Relaxed surfaces of BaCr2S5 (Fd-3m)

Miller indices refer to the conventional cell with roughly a = 14.8 Å. A slab's termination, or an adsorbate's site, needn't be the most stable one. Unless it was free, the lattice is the bulk crystal's, which may come from another functional.

A (110) slab (8 Ba, 16 Cr and 40 S atoms, net moment 32 μB), relaxed in r2SCAN with the first 18 atoms held:
64
Lattice="10.4339 0 0 0 14.7558 0 0 0 27.8603" pbc="T T F"
Cr 2.608 6.712 12.988
Cr 7.825 8.044 12.988
S 7.825 0.575 13.117
S 2.608 14.181 13.117
S 0.772 5.533 13.158
S 4.444 5.533 13.158
S 5.989 9.222 13.158
S 9.661 9.222 13.158
Ba 7.825 3.689 13.93
Ba 2.608 11.067 13.93
S 0.772 1.844 14.703
S 4.444 1.844 14.703
S 7.825 6.803 14.743
S 2.608 7.953 14.743
S 5.989 12.911 14.703
S 9.661 12.911 14.703
Cr 2.608 0.666 14.872
Cr 7.825 14.09 14.872
S 7.825 7.12 7.789
S 2.608 7.723 7.884
Ba 7.825 4.454 9.255
S 0.778 5.405 9.473
S 4.439 5.405 9.473
S 6 9.388 9.5
S 9.651 9.388 9.5
Cr 2.608 6.662 9.591
Cr 7.825 8.212 9.564
S 7.825 6.737 11.225
S 2.608 2.803 11.293
S 6.021 2.981 11.254
S 9.63 2.981 11.254
Cr 0.977 4.282 11.335
Cr 4.24 4.282 11.335
S 2.608 8.055 11.253
S 0.824 11.725 11.318
S 4.393 11.725 11.318
S 7.825 11.956 11.346
Cr 6.146 10.516 11.357
Cr 9.505 10.516 11.357
Ba 5.233 14.692 11.865
Ba 10.418 14.692 11.865
Ba 0.016 7.314 15.995
Ba 5.201 7.314 15.995
Cr 0.929 3.138 16.503
Cr 4.288 3.138 16.503
S 6.041 4.347 16.542
S 9.61 4.347 16.542
S 2.608 4.578 16.515
Cr 6.194 11.66 16.525
Cr 9.457 11.66 16.525
S 7.825 0.677 16.607
S 7.825 10.181 16.567
S 0.804 10.359 16.607
S 4.413 10.359 16.607
S 2.608 14.115 16.635
Cr 2.608 0.834 18.296
Cr 7.825 14.04 18.269
S 0.783 2.01 18.36
S 4.434 2.01 18.36
S 5.995 12.783 18.388
S 9.656 12.783 18.388
Ba 2.608 11.832 18.606
S 7.825 0.345 19.977
S 2.608 14.498 20.071

A (311) slab (12 Ba, 24 Cr and 60 S atoms, net moment 48 μB), relaxed in r2SCAN with the first 61 atoms held:
96
Lattice="10.4339 0 0 -5.217 17.3027 0 0 0 33.1054" pbc="T T F"
S -0.772 8.739 12.33
S 5.989 8.739 12.33
S -2.608 14.453 12.349
Cr -0.942 6.576 12.613
Cr 6.159 6.576 12.613
Cr 2.608 16.08 13.015
S 5.989 2.447 13.443
S 9.661 2.447 13.443
S 2.608 13.963 13.389
S 2.608 0.321 13.648
S 0.813 6.047 13.736
S 4.404 6.047 13.736
S 7.825 5.971 13.896
Cr -2.608 15.511 14.22
Ba 2.608 8.651 14.328
Cr 7.825 1.791 14.436
S -2.608 11.331 14.76
S 0.813 11.256 14.92
S 4.404 11.256 14.92
S 2.608 16.982 15.008
S -4.444 14.856 15.214
S -0.772 14.856 15.214
S 2.608 3.34 15.267
Cr 2.608 1.223 15.641
Cr -0.942 10.727 16.043
Cr 6.159 10.727 16.043
S 7.825 2.85 16.307
S -0.772 8.564 16.326
S 5.989 8.564 16.326
Ba 0 4.719 16.553
Ba 5.217 4.719 16.553
Ba 2.608 13.37 16.553
S 0.772 0.874 16.779
S 4.444 0.874 16.779
S 2.608 6.588 16.798
Cr -4.275 16.014 17.062
Cr -0.942 16.014 17.062
Cr 7.825 8.215 17.464
S 7.825 6.098 17.838
S -0.772 11.885 17.892
S 5.989 11.885 17.892
S 2.608 9.759 18.097
S 0.813 15.485 18.185
S 4.404 15.485 18.185
S -2.608 15.409 18.345
Cr 2.608 7.647 18.669
Ba 7.825 0.786 18.777
Cr -2.608 11.229 18.885
S 2.608 3.467 19.209
S -0.813 3.391 19.369
S 6.03 3.391 19.369
S -2.608 9.117 19.457
S 0.772 6.991 19.663
S 4.444 6.991 19.663
S 2.608 12.778 19.716
Cr 2.608 10.661 20.09
Cr 0.942 2.862 20.492
Cr 4.275 2.862 20.492
S 0.772 0.699 20.775
S 4.444 0.699 20.775
S -2.608 12.288 20.756
S 7.825 5.075 7.998
S 7.825 8.184 9.222
Cr 7.825 6.083 9.731
S 7.825 1.924 10.317
S 0.766 1.98 10.412
S 4.451 1.98 10.412
Ba -2.608 16.953 10.603
S -0.788 5.454 10.738
S 6.005 5.454 10.738
S -2.608 11.302 10.817
Cr -2.608 9.175 11.187
Cr 6.156 1.313 11.569
Cr 9.495 1.313 11.569
S 0.759 16.419 11.811
S 4.458 16.419 11.811
Ba 2.608 3.803 12.258
Ba -0.258 12.668 12.571
Ba 5.475 12.668 12.571
Ba -0.246 13.984 20.56
Ba 5.463 13.984 20.56
Ba 7.825 5.76 20.799
S 0.766 10.33 21.231
S 4.45 10.33 21.231
Cr 0.884 8.152 21.513
Cr 4.333 8.152 21.513
Cr 2.608 0.268 21.914
S -2.608 15.465 22.27
S 0.782 4.004 22.358
S 4.435 4.004 22.358
S -0.74 7.604 22.661
S 2.608 7.591 22.706
S 5.957 7.604 22.661
Cr 2.608 3.384 23.364
S 2.608 1.286 23.868
S 2.608 4.406 25.084

A (111) slab (8 Ba, 16 Cr and 40 S atoms, net moment 32 μB), relaxed in r2SCAN with the first 33 atoms held:
64
Lattice="10.4339 0 0 -5.217 9.0361 0 0 0 32.8385" pbc="T T F"
Ba 2.608 4.518 12.16
S -0.772 2.566 12.594
S 5.989 2.566 12.594
S 2.608 8.422 12.594
Cr 7.825 1.506 13.135
Cr 2.608 0.418 13.905
Cr -0.942 6.568 13.905
Cr 6.159 6.568 13.905
S 2.608 2.445 14.621
S 0.813 5.555 14.621
S 4.404 5.555 14.621
S -2.608 5.41 14.724
S -4.444 8.59 14.724
S -0.772 8.59 14.724
S 7.825 1.506 15.285
Ba 0 3.012 16.419
Ba 5.217 3.012 16.419
Ba 2.608 7.53 16.419
S 2.608 4.518 17.553
S 2.608 0.614 18.115
S -0.772 6.47 18.115
S 5.989 6.47 18.115
S 6.03 0.469 18.217
S 9.621 0.469 18.217
S 7.825 3.579 18.217
Cr -2.608 5.606 18.934
Cr -4.275 8.492 18.934
Cr -0.942 8.492 18.934
Cr 2.608 4.518 19.703
S 0.772 3.458 20.245
S 4.444 3.458 20.245
S 2.608 6.638 20.245
Ba 7.825 1.506 20.679
Ba -0.202 6.031 8.79
Ba 5.419 6.031 8.79
S -2.608 7.807 8.968
S 5.998 0.422 9.541
S 9.653 0.422 9.541
S 7.825 3.649 9.519
S 0.861 3.368 9.672
S 4.356 3.368 9.672
S 2.608 6.568 9.65
Cr -0.929 2.453 10.394
Cr 6.146 2.453 10.394
Cr 2.608 8.66 10.416
Cr -2.608 7.701 11.158
S -0.789 6.576 11.715
S 6.006 6.576 11.715
S 2.608 0.748 11.75
S -2.608 5.556 21.135
S -4.457 8.665 21.098
S -0.76 8.665 21.098
Cr -2.608 7.688 21.711
Cr 0.926 3.517 22.427
Cr 4.291 3.517 22.427
Cr 2.608 6.472 22.426
S 2.608 2.399 23.234
S -0.797 2.487 23.166
S 6.014 2.487 23.166
S 0.764 5.549 23.228
S 4.453 5.549 23.228
S 2.608 8.384 23.175
S -2.608 7.783 23.79
Ba -2.608 4.753 24.077

A (100) slab (8 Ba, 16 Cr and 40 S atoms, net moment 28 μB), relaxed in r2SCAN with the first 34 atoms held:
64
Lattice="10.4339 0 0 0 10.4339 0 0 0 32.0599" pbc="T T F"
Ba 0 5.217 12.341
Ba 5.217 5.217 12.341
S 7.825 3.422 12.916
S 7.825 7.012 12.916
Cr 2.608 1.666 13.007
Cr 2.608 8.768 13.007
S 7.825 0 13.093
S 0.772 1.836 14.185
S 4.444 1.836 14.185
S 0.772 8.598 14.185
S 4.444 8.598 14.185
S 2.608 5.217 15.278
Cr 0.942 0 15.364
Cr 4.275 0 15.364
S 6.03 5.217 15.455
S 9.621 5.217 15.455
Ba 7.825 2.608 16.03
Ba 7.825 7.825 16.03
S 6.03 0 16.605
S 9.621 0 16.605
Cr 0.942 5.217 16.696
Cr 4.275 5.217 16.696
S 2.608 0 16.782
S 0.772 3.381 17.874
S 4.444 3.381 17.874
S 0.772 7.053 17.874
S 4.444 7.053 17.874
S 7.825 5.217 18.967
S 7.825 1.795 19.144
Cr 2.608 3.551 19.053
Cr 2.608 6.883 19.053
S 7.825 8.639 19.144
Ba 0 0 19.719
Ba 5.217 0 19.719
S 7.825 0 7.784
Cr 6.796 0 9.681
Cr 8.855 0 9.681
S 5.96 1.791 10.479
S 9.691 1.791 10.479
S 5.96 8.643 10.479
S 9.691 8.643 10.479
S 2.608 0 11.6
Cr 7.825 1.677 11.672
Cr 7.825 8.757 11.672
S 2.608 3.426 11.762
S 2.608 7.008 11.762
S 2.608 1.723 20.242
S 2.608 8.711 20.242
Cr 7.825 3.559 20.421
Cr 7.825 6.874 20.421
S 2.608 5.217 20.506
S 5.981 3.363 21.63
S 9.67 3.363 21.63
S 5.981 7.071 21.63
S 9.67 7.071 21.63
Cr 6.139 5.217 22.822
Cr 9.512 5.217 22.822
Ba 2.608 3.007 22.989
Ba 2.608 7.427 22.989
S 1.604 0 23.404
S 3.613 0 23.404
S 0.753 5.217 24.159
S 4.464 5.217 24.159
S 7.825 5.217 24.194
